Relaxed point defects in Hf3Pt3Sb4 (I-43d)

Each is one defect in a periodic cell, named by the atoms that it adds and removes. Nearby atoms may have rearranged, and its site needn't be the most stable one. Unless it was free, the lattice is the bulk crystal's, which may come from another functional.

Hf in place of one Pt atom (Hf25Pt23Sb32, charge +4), loosely relaxed in r2SCAN:
80
Lattice="-9.4022 -9.4022 0 -9.4022 0 -9.4022 0 -9.4022 -9.4022" pbc="T T T"
Sb -17.946 -17.953 -18.019
Hf -12.898 -14.072 -16.504
Pt -10.564 -9.375 -16.499
Sb -15.608 -15.628 -15.616
Pt -13.976 -11.802 -15.295
Hf -9.416 -7.056 -15.269
Sb -10.309 -13.135 -14.983
Sb -8.554 -10.24 -14.98
Pt -11.751 -15.2 -14.064
Hf -16.273 -13.118 -14.126
Hf -11.737 -10.51 -14.139
Pt -7.069 -8.207 -14.123
Sb -14.894 -10.263 -13.289
Sb -13.254 -13.238 -13.203
Sb -5.624 -10.226 -13.225
Hf -14.12 -16.423 -12.933
Pt -9.423 -11.724 -12.913
Sb -10.863 -7.898 -12.587
Sb -7.93 -6.217 -12.574
Pt -12.918 -9.371 -11.778
Hf -8.212 -9.397 -11.752
Hf -10.532 -4.698 -11.762
Pt -15.282 -14.151 -11.686
Hf -10.602 -14.064 -11.747
Pt -3.588 -9.36 -11.694
Sb -7.948 -3.162 -11.046
Sb -7.92 -12.57 -10.885
Sb -10.941 -10.888 -10.874
Pt -9.435 -16.499 -10.677
Hf -14.103 -11.804 -10.639
Hf -4.747 -11.752 -10.547
Pt -9.377 -7.074 -10.503
Sb -13.194 -14.958 -10.257
Sb -14.952 -8.546 -10.276
Sb -13.252 -5.576 -10.294
Sb -5.643 -8.511 -10.23
Pt -16.446 -10.584 -9.491
Pt -11.78 -3.526 -9.46
Hf -7.081 -15.313 -9.425
Hf -11.836 -8.255 -9.446
Hf -2.355 -8.204 -9.41
Hf -7.04 -5.836 -9.439
Pt -11.801 -12.873 -9.341
Pt -7.071 -10.542 -9.307
Sb -10.265 -14.982 -8.604
Sb -10.249 -5.499 -8.567
Sb -8.942 -8.778 -8.501
Hf -9.393 -2.301 -8.303
Hf -9.389 -11.915 -8.241
Pt -14.124 -7.045 -8.235
Pt -4.703 -7.025 -8.245
Sb -6.122 -3.177 -8.015
Sb -6.143 -12.647 -7.931
Sb -3.181 -10.886 -7.947
Sb -12.327 -10.805 -7.634
Pt -8.222 -14.14 -7.099
Hf -15.354 -9.431 -7.085
Hf -5.712 -9.429 -7.095
Hf -3.541 -4.679 -7.076
Pt -8.213 -4.544 -7.126
Sb -12.478 -7.741 -6.317
Sb -6.229 -6.202 -6.262
Sb -3.19 -7.879 -6.222
Hf -10.255 -9.358 -6.036
Pt -4.816 -2.326 -5.896
Hf -9.31 -6.621 -5.845
Sb -8.012 -10.753 -5.656
Sb -10.28 -13.289 -5.576
Pt -7.109 -8.29 -4.802
Pt -2.348 -5.9 -4.68
Hf -7.111 -3.502 -4.733
Hf -12.082 -10.899 -4.373
Sb -3.992 -3.986 -3.927
Pt -9.54 -11.6 -3.639
Hf -4.731 -7.105 -3.547
Sb -10.962 -7.958 -3.34
Sb -7.894 -6.231 -3.249
Hf -8.207 -9.412 -2.418
Pt -5.929 -4.703 -2.338
Sb -1.514 -1.475 -1.483

Hf in place of one Pt atom (Hf25Pt23Sb32, charge -2), loosely relaxed in r2SCAN:
80
Lattice="-9.4022 -9.4022 0 -9.4022 0 -9.4022 0 -9.4022 -9.4022" pbc="T T T"
Sb -17.943 -17.945 -17.97
Hf -12.924 -14.1 -16.462
Pt -10.586 -9.381 -16.481
Sb -15.6 -15.622 -15.612
Pt -14.03 -11.764 -15.282
Hf -9.417 -7.04 -15.259
Sb -10.314 -13.179 -14.986
Sb -8.548 -10.273 -14.995
Hf -16.324 -13.085 -14.094
Hf -11.756 -10.533 -14.108
Pt -7.073 -8.238 -14.132
Pt -11.795 -15.214 -14.027
Sb -13.264 -13.198 -13.179
Sb -5.611 -10.269 -13.222
Sb -14.911 -10.249 -13.237
Hf -14.108 -16.475 -12.951
Pt -9.422 -11.75 -12.935
Sb -10.877 -7.927 -12.605
Sb -7.91 -6.208 -12.613
Hf -8.233 -9.439 -11.755
Hf -10.608 -4.709 -11.76
Pt -15.269 -14.146 -11.685
Hf -10.587 -14.083 -11.715
Pt -12.904 -9.392 -11.727
Pt -3.55 -9.365 -11.74
Sb -7.926 -12.655 -10.921
Sb -10.886 -10.878 -10.86
Sb -7.926 -3.213 -10.948
Pt -9.413 -16.461 -10.597
Hf -4.703 -11.792 -10.605
Pt -9.411 -7.025 -10.583
Hf -14.072 -11.752 -10.533
Sb -14.955 -8.536 -10.257
Sb -5.591 -8.506 -10.268
Sb -13.24 -5.585 -10.283
Sb -13.212 -14.984 -10.246
Pt -6.991 -10.614 -9.489
Hf -7.068 -15.294 -9.404
Pt -11.793 -12.902 -9.376
Pt -16.461 -10.575 -9.443
Hf -2.342 -8.183 -9.416
Hf -7.071 -5.903 -9.392
Pt -11.774 -3.52 -9.419
Hf -11.682 -8.242 -9.244
Sb -10.261 -14.949 -8.559
Sb -8.574 -8.573 -8.582
Sb -10.285 -5.551 -8.551
Hf -9.38 -11.709 -8.289
Hf -9.406 -2.32 -8.257
Pt -4.687 -7.052 -8.214
Pt -14.088 -7.039 -8.218
Sb -6.157 -3.213 -7.983
Sb -6.162 -12.64 -7.933
Sb -3.231 -10.865 -7.941
Sb -12.465 -10.811 -7.763
Hf -5.918 -9.398 -7.15
Pt -8.229 -14.128 -7.056
Hf -15.259 -9.415 -7.074
Pt -8.238 -4.613 -7.118
Hf -3.53 -4.695 -7.045
Hf -10.219 -9.435 -6.576
Sb -12.57 -7.892 -6.162
Sb -3.23 -7.916 -6.177
Sb -6.242 -6.223 -6.209
Pt -4.81 -2.395 -5.873
Hf -9.462 -6.73 -5.81
Sb -10.317 -13.246 -5.608
Sb -8.126 -10.722 -5.525
Pt -7.146 -8.298 -4.772
Pt -2.356 -5.904 -4.688
Hf -7.087 -3.566 -4.726
Hf -12.007 -10.737 -4.57
Sb -3.914 -3.922 -3.859
Pt -9.548 -11.782 -3.531
Hf -4.721 -7.112 -3.531
Sb -10.881 -7.95 -3.264
Sb -7.913 -6.247 -3.228
Hf -8.255 -9.452 -2.419
Pt -5.905 -4.754 -2.355
Sb -1.518 -1.472 -1.479

Hf in place of one Pt atom (Hf25Pt23Sb32, charge -4), loosely relaxed in r2SCAN:
80
Lattice="-9.4022 -9.4022 0 -9.4022 0 -9.4022 0 -9.4022 -9.4022" pbc="T T T"
Sb -17.944 -17.943 -17.937
Hf -12.944 -14.101 -16.474
Pt -10.588 -9.396 -16.458
Sb -15.617 -15.595 -15.603
Pt -14.077 -11.739 -15.284
Hf -9.418 -7.048 -15.25
Sb -10.322 -13.197 -14.973
Sb -8.536 -10.288 -14.991
Hf -16.412 -12.989 -14.11
Hf -11.77 -10.559 -14.098
Pt -7.068 -8.244 -14.137
Pt -11.819 -15.224 -14.007
Sb -13.285 -13.185 -13.195
Sb -5.557 -10.27 -13.247
Sb -14.958 -10.236 -13.243
Hf -14.104 -16.494 -12.954
Pt -9.404 -11.759 -12.937
Sb -10.871 -7.939 -12.606
Sb -7.895 -6.198 -12.637
Hf -8.198 -9.46 -11.771
Pt -3.494 -9.392 -11.784
Pt -15.27 -14.132 -11.707
Hf -10.598 -14.111 -11.717
Pt -12.909 -9.424 -11.739
Hf -10.651 -4.737 -11.738
Sb -7.923 -12.656 -10.917
Sb -10.866 -10.882 -10.871
Sb -7.89 -3.238 -10.839
Pt -9.422 -16.471 -10.574
Hf -4.673 -11.799 -10.638
Pt -9.408 -6.992 -10.606
Hf -14.068 -11.733 -10.51
Sb -13.219 -14.985 -10.256
Sb -14.956 -8.534 -10.265
Sb -5.524 -8.526 -10.301
Sb -13.255 -5.584 -10.283
Pt -6.939 -10.62 -9.511
Hf -7.093 -15.269 -9.398
Pt -11.784 -12.91 -9.389
Pt -16.435 -10.572 -9.389
Hf -2.328 -8.21 -9.421
Hf -7.07 -5.91 -9.387
Pt -11.774 -3.53 -9.395
Hf -11.703 -8.205 -9.275
Sb -8.467 -8.556 -8.653
Sb -10.279 -14.95 -8.534
Sb -10.294 -5.586 -8.521
Hf -9.36 -11.643 -8.338
Pt -4.674 -7.081 -8.221
Pt -14.143 -7.008 -8.236
Hf -9.405 -2.343 -8.24
Sb -6.18 -12.63 -7.916
Sb -3.235 -10.867 -7.937
Sb -6.158 -3.231 -7.936
Sb -12.528 -10.833 -7.806
Pt -8.25 -14.1 -7.051
Hf -15.231 -9.405 -7.057
Hf -5.947 -9.386 -7.131
Pt -8.247 -4.633 -7.091
Hf -3.54 -4.703 -7.049
Hf -10.335 -9.318 -6.844
Sb -12.622 -7.894 -6.18
Sb -3.234 -7.929 -6.166
Sb -6.228 -6.216 -6.205
Pt -4.772 -2.408 -5.861
Hf -9.493 -6.745 -5.769
Sb -10.304 -13.267 -5.571
Sb -8.369 -10.577 -5.477
Pt -7.148 -8.27 -4.771
Hf -11.776 -10.733 -4.668
Pt -2.379 -5.906 -4.681
Hf -7.058 -3.563 -4.711
Sb -3.9 -3.891 -3.831
Hf -4.733 -7.102 -3.518
Pt -9.439 -11.915 -3.44
Sb -10.839 -7.997 -3.295
Sb -7.93 -6.239 -3.206
Pt -5.914 -4.764 -2.352
Hf -8.238 -9.456 -2.336
Sb -1.488 -1.497 -1.486

Hf in place of one Pt atom (Hf25Pt23Sb32, charge +3, atomic moments summing to 0.8 μB), loosely relaxed in r2SCAN:
80
Lattice="-9.4022 -9.4022 0 -9.4022 0 -9.4022 0 -9.4022 -9.4022" pbc="T T T"
Sb -17.952 -17.952 -18.017
Hf -12.898 -14.073 -16.497
Pt -10.569 -9.378 -16.498
Sb -15.614 -15.624 -15.619
Pt -13.987 -11.803 -15.293
Hf -9.412 -7.05 -15.281
Sb -10.303 -13.154 -14.994
Sb -8.552 -10.245 -14.986
Pt -11.751 -15.215 -14.081
Hf -16.282 -13.11 -14.114
Hf -11.742 -10.519 -14.134
Pt -7.073 -8.21 -14.123
Sb -14.902 -10.262 -13.286
Sb -13.257 -13.247 -13.204
Sb -5.63 -10.231 -13.221
Hf -14.122 -16.427 -12.929
Pt -9.423 -11.738 -12.93
Sb -10.876 -7.916 -12.607
Sb -7.936 -6.213 -12.582
Hf -10.604 -14.067 -11.751
Pt -12.926 -9.376 -11.767
Hf -10.551 -4.69 -11.772
Pt -15.286 -14.16 -11.679
Hf -8.243 -9.401 -11.736
Pt -3.592 -9.362 -11.688
Sb -7.944 -3.171 -11.027
Sb -7.935 -12.586 -10.891
Sb -10.924 -10.881 -10.883
Pt -9.431 -16.49 -10.673
Hf -14.094 -11.799 -10.62
Hf -4.752 -11.763 -10.548
Pt -9.408 -7.07 -10.532
Sb -13.196 -14.963 -10.261
Sb -14.959 -8.541 -10.279
Sb -13.248 -5.58 -10.293
Sb -5.646 -8.509 -10.23
Pt -16.445 -10.582 -9.481
Pt -11.784 -3.522 -9.452
Hf -7.085 -15.308 -9.426
Pt -11.791 -12.879 -9.361
Hf -11.785 -8.269 -9.438
Hf -2.356 -8.203 -9.41
Hf -7.067 -5.886 -9.425
Pt -7.075 -10.556 -9.338
Sb -10.263 -14.972 -8.601
Sb -10.246 -5.496 -8.576
Sb -8.8 -8.644 -8.436
Hf -9.393 -2.302 -8.296
Hf -9.403 -11.859 -8.244
Pt -14.126 -7.044 -8.24
Pt -4.688 -7.026 -8.24
Sb -6.11 -3.182 -8.016
Sb -6.145 -12.645 -7.937
Sb -3.196 -10.88 -7.943
Sb -12.343 -10.794 -7.679
Pt -8.224 -14.124 -7.105
Hf -15.342 -9.43 -7.086
Hf -5.755 -9.409 -7.118
Hf -3.527 -4.682 -7.075
Pt -8.2 -4.544 -7.128
Sb -12.51 -7.765 -6.308
Sb -3.196 -7.89 -6.212
Sb -6.208 -6.192 -6.246
Hf -10.278 -9.375 -5.989
Hf -9.288 -6.65 -5.888
Pt -4.803 -2.337 -5.891
Sb -8.021 -10.752 -5.655
Sb -10.281 -13.275 -5.585
Pt -7.125 -8.29 -4.806
Pt -2.338 -5.902 -4.691
Hf -7.094 -3.506 -4.732
Hf -12.084 -10.88 -4.377
Sb -3.967 -3.98 -3.906
Pt -9.53 -11.621 -3.618
Hf -4.728 -7.099 -3.546
Sb -10.959 -7.957 -3.331
Sb -7.9 -6.229 -3.258
Hf -8.209 -9.416 -2.414
Pt -5.927 -4.706 -2.341
Sb -1.515 -1.475 -1.481

Hf in place of one Pt atom (Hf25Pt23Sb32, charge +1, atomic moments summing to 2.2 μB), loosely relaxed in r2SCAN:
80
Lattice="-9.4022 -9.4022 0 -9.4022 0 -9.4022 0 -9.4022 -9.4022" pbc="T T T"
Sb -17.933 -17.943 -17.927
Hf -12.913 -14.106 -16.449
Pt -10.575 -9.396 -16.449
Sb -15.586 -15.593 -15.581
Pt -14.063 -11.77 -15.277
Hf -9.392 -7.054 -15.253
Sb -10.274 -13.247 -14.974
Sb -8.528 -10.261 -14.963
Pt -11.738 -15.285 -14.066
Hf -16.419 -12.932 -14.103
Hf -11.75 -10.569 -14.112
Pt -7.051 -8.22 -14.097
Sb -14.91 -10.259 -13.255
Sb -13.249 -13.257 -13.24
Sb -5.55 -10.243 -13.235
Pt -9.381 -11.774 -12.957
Hf -14.099 -16.457 -12.91
Sb -10.88 -7.874 -12.63
Sb -7.95 -6.199 -12.609
Pt -15.287 -14.171 -11.779
Hf -10.537 -14.121 -11.796
Pt -12.905 -9.371 -11.774
Hf -8.229 -9.396 -11.741
Hf -10.582 -4.706 -11.742
Pt -3.553 -9.344 -11.608
Sb -7.86 -12.575 -10.945
Sb -10.872 -10.894 -10.95
Sb -7.884 -3.256 -10.858
Hf -14.162 -11.763 -10.67
Pt -9.378 -16.474 -10.574
Hf -4.703 -11.73 -10.518
Pt -9.4 -7.077 -10.546
Sb -13.256 -15.01 -10.279
Sb -14.972 -8.541 -10.285
Sb -13.237 -5.551 -10.269
Sb -5.649 -8.499 -10.208
Pt -11.721 -12.994 -9.542
Hf -7.058 -15.253 -9.414
Pt -16.481 -10.582 -9.413
Pt -7.036 -10.569 -9.372
Hf -11.793 -8.199 -9.44
Hf -2.345 -8.183 -9.363
Hf -7.089 -5.889 -9.417
Pt -11.754 -3.529 -9.391
Sb -10.266 -14.983 -8.551
Sb -8.764 -8.667 -8.47
Sb -10.255 -5.565 -8.526
Hf -9.317 -11.938 -8.411
Sb -12.85 -10.941 -8.272
Pt -14.157 -7.033 -8.247
Pt -4.706 -7.045 -8.202
Hf -9.391 -2.348 -8.184
Sb -6.179 -12.622 -7.895
Sb -3.211 -10.883 -7.906
Sb -6.187 -3.214 -7.903
Pt -8.228 -14.124 -7.05
Hf -15.301 -9.358 -7.05
Hf -3.536 -4.701 -7.126
Hf -5.853 -9.416 -7.043
Pt -8.227 -4.7 -7.037
Hf -10.815 -9.888 -6.799
Sb -12.56 -7.825 -6.256
Sb -3.198 -7.888 -6.181
Sb -6.196 -6.19 -6.194
Hf -9.353 -7.074 -5.852
Pt -4.618 -2.266 -5.921
Sb -10.245 -13.115 -5.619
Sb -8.386 -10.337 -5.502
Pt -2.31 -5.818 -4.756
Pt -7.007 -8.219 -4.676
Hf -7.026 -3.5 -4.749
Hf -11.853 -10.743 -4.201
Sb -3.884 -3.87 -3.899
Pt -9.378 -11.8 -3.455
Hf -4.671 -7.045 -3.513
Sb -10.878 -7.942 -3.21
Sb -7.9 -6.188 -3.208
Pt -5.862 -4.688 -2.361
Hf -8.191 -9.406 -2.332
Sb -1.433 -1.478 -1.379

Hf in place of one Pt atom (Hf25Pt23Sb32, charge -1, atomic moments summing to 0.7 μB), loosely relaxed in r2SCAN:
80
Lattice="-9.4022 -9.4022 0 -9.4022 0 -9.4022 0 -9.4022 -9.4022" pbc="T T T"
Sb -17.946 -17.949 -17.973
Hf -12.921 -14.103 -16.453
Pt -10.584 -9.385 -16.479
Sb -15.597 -15.628 -15.61
Pt -14.021 -11.775 -15.278
Hf -9.414 -7.046 -15.262
Sb -10.307 -13.179 -14.982
Sb -8.547 -10.272 -14.993
Hf -16.316 -13.092 -14.089
Hf -11.754 -10.534 -14.11
Pt -7.072 -8.237 -14.123
Pt -11.795 -15.219 -14.04
Sb -13.262 -13.207 -13.175
Sb -14.906 -10.251 -13.24
Sb -5.615 -10.265 -13.217
Hf -14.105 -16.467 -12.946
Pt -9.421 -11.746 -12.931
Sb -10.882 -7.924 -12.615
Sb -7.916 -6.203 -12.615
Hf -8.24 -9.424 -11.762
Hf -10.608 -4.694 -11.765
Pt -15.272 -14.154 -11.676
Hf -10.594 -14.085 -11.721
Pt -12.91 -9.385 -11.732
Pt -3.562 -9.36 -11.724
Sb -7.933 -3.204 -10.965
Sb -7.93 -12.645 -10.911
Sb -10.899 -10.883 -10.867
Pt -9.422 -16.466 -10.601
Hf -4.714 -11.784 -10.584
Pt -9.423 -7.018 -10.592
Hf -14.074 -11.76 -10.535
Sb -14.958 -8.54 -10.258
Sb -5.605 -8.51 -10.257
Sb -13.245 -5.585 -10.282
Sb -13.211 -14.987 -10.247
Pt -7.01 -10.61 -9.456
Hf -7.065 -15.304 -9.405
Pt -11.795 -12.908 -9.377
Pt -16.463 -10.578 -9.448
Hf -2.347 -8.195 -9.411
Hf -7.072 -5.901 -9.4
Pt -11.778 -3.524 -9.419
Hf -11.711 -8.247 -9.305
Sb -10.265 -14.961 -8.559
Sb -8.577 -8.563 -8.606
Sb -10.277 -5.545 -8.552
Hf -9.396 -11.796 -8.274
Hf -9.403 -2.323 -8.261
Pt -14.088 -7.048 -8.219
Pt -4.69 -7.049 -8.216
Sb -6.15 -3.205 -7.982
Sb -6.16 -12.644 -7.926
Sb -3.225 -10.871 -7.936
Sb -12.459 -10.809 -7.766
Pt -8.225 -14.135 -7.064
Hf -15.271 -9.419 -7.073
Hf -5.886 -9.398 -7.123
Pt -8.229 -4.609 -7.115
Hf -3.535 -4.693 -7.049
Hf -10.192 -9.45 -6.573
Sb -12.546 -7.889 -6.19
Sb -3.224 -7.913 -6.184
Sb -6.234 -6.216 -6.21
Pt -4.801 -2.379 -5.873
Hf -9.434 -6.72 -5.784
Sb -10.308 -13.249 -5.605
Sb -8.105 -10.73 -5.524
Pt -7.141 -8.295 -4.774
Pt -2.357 -5.897 -4.695
Hf -7.083 -3.552 -4.724
Hf -12.017 -10.71 -4.551
Sb -3.91 -3.914 -3.861
Pt -9.567 -11.753 -3.542
Hf -4.717 -7.1 -3.535
Sb -10.895 -7.948 -3.266
Sb -7.911 -6.25 -3.221
Hf -8.247 -9.449 -2.416
Pt -5.908 -4.74 -2.359
Sb -1.525 -1.472 -1.472

Hf in place of one Pt atom (Hf25Pt23Sb32, charge -3, atomic moments summing to 0.7 μB), loosely relaxed in r2SCAN:
80
Lattice="-9.4022 -9.4022 0 -9.4022 0 -9.4022 0 -9.4022 -9.4022" pbc="T T T"
Sb -17.944 -17.942 -17.953
Hf -12.942 -14.093 -16.467
Pt -10.586 -9.391 -16.472
Sb -15.613 -15.605 -15.608
Pt -14.063 -11.744 -15.283
Hf -9.415 -7.046 -15.252
Sb -10.323 -13.185 -14.976
Sb -8.542 -10.281 -14.992
Hf -16.386 -13.026 -14.104
Hf -11.765 -10.549 -14.101
Pt -7.064 -8.245 -14.137
Pt -11.809 -15.216 -14.011
Sb -13.277 -13.186 -13.19
Sb -5.576 -10.271 -13.24
Sb -14.945 -10.239 -13.243
Hf -14.105 -16.489 -12.953
Pt -9.41 -11.753 -12.935
Sb -10.873 -7.934 -12.606
Sb -7.895 -6.205 -12.632
Hf -8.213 -9.447 -11.766
Pt -3.513 -9.399 -11.772
Pt -15.265 -14.139 -11.706
Hf -10.59 -14.093 -11.716
Pt -12.908 -9.412 -11.738
Hf -10.648 -4.737 -11.745
Sb -7.921 -12.653 -10.919
Sb -10.874 -10.879 -10.868
Sb -7.89 -3.238 -10.863
Pt -9.42 -16.469 -10.586
Hf -4.683 -11.794 -10.619
Pt -9.409 -6.991 -10.6
Hf -14.068 -11.74 -10.519
Sb -13.217 -14.984 -10.252
Sb -14.952 -8.535 -10.261
Sb -5.546 -8.521 -10.293
Sb -13.25 -5.586 -10.281
Pt -6.959 -10.616 -9.505
Hf -7.082 -15.279 -9.4
Pt -11.786 -12.907 -9.381
Pt -16.441 -10.571 -9.408
Hf -2.34 -8.205 -9.421
Hf -7.069 -5.904 -9.387
Pt -11.774 -3.527 -9.402
Hf -11.683 -8.217 -9.264
Sb -8.497 -8.555 -8.632
Sb -10.272 -14.954 -8.548
Sb -10.29 -5.568 -8.529
Hf -9.379 -11.666 -8.315
Pt -4.681 -7.074 -8.219
Pt -14.118 -7.023 -8.227
Hf -9.405 -2.331 -8.244
Sb -6.181 -12.628 -7.918
Sb -3.234 -10.867 -7.94
Sb -6.157 -3.221 -7.949
Sb -12.507 -10.82 -7.792
Pt -8.246 -14.111 -7.058
Hf -15.243 -9.413 -7.064
Hf -5.94 -9.393 -7.134
Pt -8.244 -4.622 -7.095
Hf -3.54 -4.701 -7.049
Hf -10.3 -9.348 -6.749
Sb -12.616 -7.884 -6.167
Sb -3.233 -7.927 -6.173
Sb -6.234 -6.218 -6.209
Pt -4.783 -2.402 -5.864
Hf -9.483 -6.722 -5.784
Sb -10.306 -13.264 -5.58
Sb -8.29 -10.629 -5.478
Pt -7.152 -8.277 -4.777
Pt -2.373 -5.909 -4.691
Hf -7.07 -3.56 -4.714
Hf -11.853 -10.745 -4.647
Sb -3.908 -3.91 -3.849
Pt -9.456 -11.904 -3.457
Hf -4.728 -7.109 -3.528
Sb -10.861 -7.975 -3.276
Sb -7.924 -6.241 -3.216
Hf -8.238 -9.463 -2.369
Pt -5.909 -4.759 -2.355
Sb -1.492 -1.496 -1.488

Hf in place of one Sb atom (Hf25Pt24Sb31, charge -1, atomic moments summing to 1.5 μB), relaxed in r2SCAN:
80
Lattice="-9.4022 -9.4022 0 -9.4022 0 -9.4022 0 -9.4022 -9.4022" pbc="T T T"
Hf -17.744 -17.743 -17.724
Hf -12.946 -14.117 -16.478
Pt -10.553 -9.351 -16.539
Sb -15.626 -15.614 -15.623
Pt -14.137 -11.772 -15.27
Hf -9.496 -7.031 -15.188
Sb -10.274 -13.233 -14.987
Sb -8.554 -10.28 -15.017
Pt -7.081 -8.246 -14.169
Pt -11.767 -15.276 -14.137
Hf -16.468 -12.961 -14.112
Hf -11.78 -10.573 -14.096
Sb -5.566 -10.258 -13.272
Sb -13.247 -13.25 -13.247
Sb -14.979 -10.267 -13.235
Hf -14.11 -16.478 -12.939
Pt -9.422 -11.741 -12.942
Sb -10.911 -7.919 -12.587
Sb -7.917 -6.213 -12.621
Pt -15.275 -14.137 -11.78
Hf -10.578 -14.084 -11.784
Hf -8.217 -9.415 -11.774
Pt -3.514 -9.41 -11.785
Pt -12.938 -9.419 -11.742
Hf -10.573 -4.678 -11.746
Sb -7.905 -12.576 -10.93
Sb -10.886 -10.885 -10.892
Sb -7.872 -3.203 -10.894
Hf -14.085 -11.769 -10.568
Hf -4.679 -11.728 -10.566
Pt -9.394 -7.058 -10.575
Pt -9.329 -16.542 -10.536
Sb -13.23 -14.985 -10.275
Sb -15.011 -8.555 -10.271
Sb -5.55 -8.541 -10.276
Sb -13.258 -5.572 -10.267
Hf -7.032 -15.167 -9.499
Pt -11.726 -12.944 -9.433
Pt -7.051 -10.571 -9.408
Hf -11.753 -8.211 -9.405
Hf -2.273 -8.227 -9.397
Hf -7.055 -5.875 -9.412
Pt -11.775 -3.518 -9.424
Pt -16.523 -10.543 -9.34
Sb -10.264 -15.015 -8.554
Sb -10.272 -5.548 -8.555
Sb -8.533 -8.537 -8.542
Pt -14.167 -7.072 -8.25
Hf -9.393 -11.759 -8.213
Pt -4.692 -7.068 -8.224
Hf -9.389 -2.277 -8.21
Sb -6.203 -12.613 -7.918
Sb -12.589 -10.924 -7.922
Sb -3.215 -10.902 -7.878
Sb -6.158 -3.222 -7.941
Pt -8.247 -14.14 -7.093
Pt -10.576 -9.397 -7.069
Hf -5.886 -9.395 -7.057
Pt -8.226 -4.701 -7.072
Hf -3.491 -4.735 -7.056
Hf -15.182 -9.483 -7.026
Sb -12.616 -7.903 -6.225
Sb -3.214 -7.927 -6.162
Sb -6.185 -6.187 -6.194
Hf -9.401 -7.054 -5.866
Pt -4.651 -2.411 -5.876
Sb -10.263 -13.258 -5.568
Sb -8.548 -10.275 -5.557
Hf -11.738 -10.569 -4.694
Pt -7.063 -8.223 -4.71
Hf -7.045 -3.518 -4.742
Pt -2.402 -5.87 -4.645
Sb -3.816 -3.809 -3.812
Pt -9.408 -11.772 -3.516
Hf -4.736 -7.06 -3.492
Sb -10.885 -7.88 -3.207
Sb -7.937 -6.165 -3.217
Pt -5.871 -4.661 -2.408
Hf -8.218 -9.407 -2.276
Sb -1.479 -1.48 -1.481

Hf in place of one Sb atom (Hf25Pt24Sb31, charge -3, atomic moments summing to 1.5 μB), loosely relaxed in r2SCAN:
80
Lattice="-9.4022 -9.4022 0 -9.4022 0 -9.4022 0 -9.4022 -9.4022" pbc="T T T"
Hf -17.925 -17.899 -17.903
Pt -10.592 -9.42 -16.553
Hf -12.953 -14.119 -16.463
Sb -15.632 -15.603 -15.632
Hf -9.36 -7.024 -15.331
Pt -14.123 -11.735 -15.247
Sb -10.271 -13.223 -14.985
Sb -8.548 -10.23 -15.044
Pt -11.763 -15.267 -14.145
Hf -16.443 -12.911 -14.094
Hf -11.777 -10.555 -14.083
Pt -7.051 -8.219 -14.083
Sb -5.58 -10.285 -13.279
Sb -13.242 -13.243 -13.235
Sb -14.975 -10.242 -13.217
Hf -14.117 -16.461 -12.936
Pt -9.411 -11.723 -12.949
Sb -10.897 -7.931 -12.615
Sb -7.946 -6.173 -12.628
Pt -15.267 -14.147 -11.765
Hf -10.58 -14.08 -11.772
Hf -8.234 -9.419 -11.781
Pt -3.54 -9.43 -11.79
Hf -10.588 -4.703 -11.758
Pt -12.948 -9.399 -11.711
Sb -7.923 -12.61 -10.907
Sb -10.899 -10.906 -10.891
Sb -7.888 -3.228 -10.911
Pt -9.421 -16.545 -10.601
Hf -14.075 -11.766 -10.562
Hf -4.703 -11.756 -10.575
Pt -9.402 -7.063 -10.577
Sb -13.215 -14.991 -10.268
Sb -5.562 -8.538 -10.276
Sb -13.265 -5.579 -10.281
Sb -15.051 -8.54 -10.223
Pt -11.714 -12.97 -9.409
Pt -16.513 -10.596 -9.392
Pt -7.051 -10.575 -9.424
Hf -2.343 -8.257 -9.437
Hf -11.759 -8.241 -9.413
Hf -7.053 -5.886 -9.416
Pt -11.778 -3.533 -9.435
Hf -7.11 -15.294 -9.324
Sb -10.279 -5.563 -8.55
Sb -10.152 -15.058 -8.509
Sb -8.541 -8.548 -8.547
Hf -9.404 -11.761 -8.239
Pt -14.066 -7.054 -8.225
Pt -4.685 -7.067 -8.223
Hf -9.41 -2.356 -8.222
Sb -6.14 -12.595 -7.929
Sb -12.619 -10.92 -7.928
Sb -3.233 -10.923 -7.892
Sb -6.159 -3.243 -7.949
Hf -15.293 -9.4 -7.071
Pt -10.58 -9.411 -7.071
Pt -8.228 -4.72 -7.069
Hf -3.464 -4.738 -7.061
Pt -8.204 -13.944 -7.001
Hf -5.889 -9.389 -7.044
Sb -12.621 -7.933 -6.186
Sb -3.202 -7.936 -6.164
Sb -6.173 -6.184 -6.187
Hf -9.404 -7.051 -5.869
Pt -4.68 -2.413 -5.89
Sb -10.308 -13.24 -5.562
Sb -8.54 -10.277 -5.568
Hf -11.764 -10.583 -4.72
Pt -7.073 -8.216 -4.713
Pt -2.398 -5.887 -4.654
Hf -7.063 -3.517 -4.725
Sb -3.855 -3.843 -3.829
Pt -9.421 -11.762 -3.521
Hf -4.727 -7.067 -3.476
Sb -10.921 -7.906 -3.249
Sb -7.955 -6.163 -3.221
Pt -5.899 -4.692 -2.379
Hf -8.225 -9.424 -2.332
Sb -1.497 -1.494 -1.491
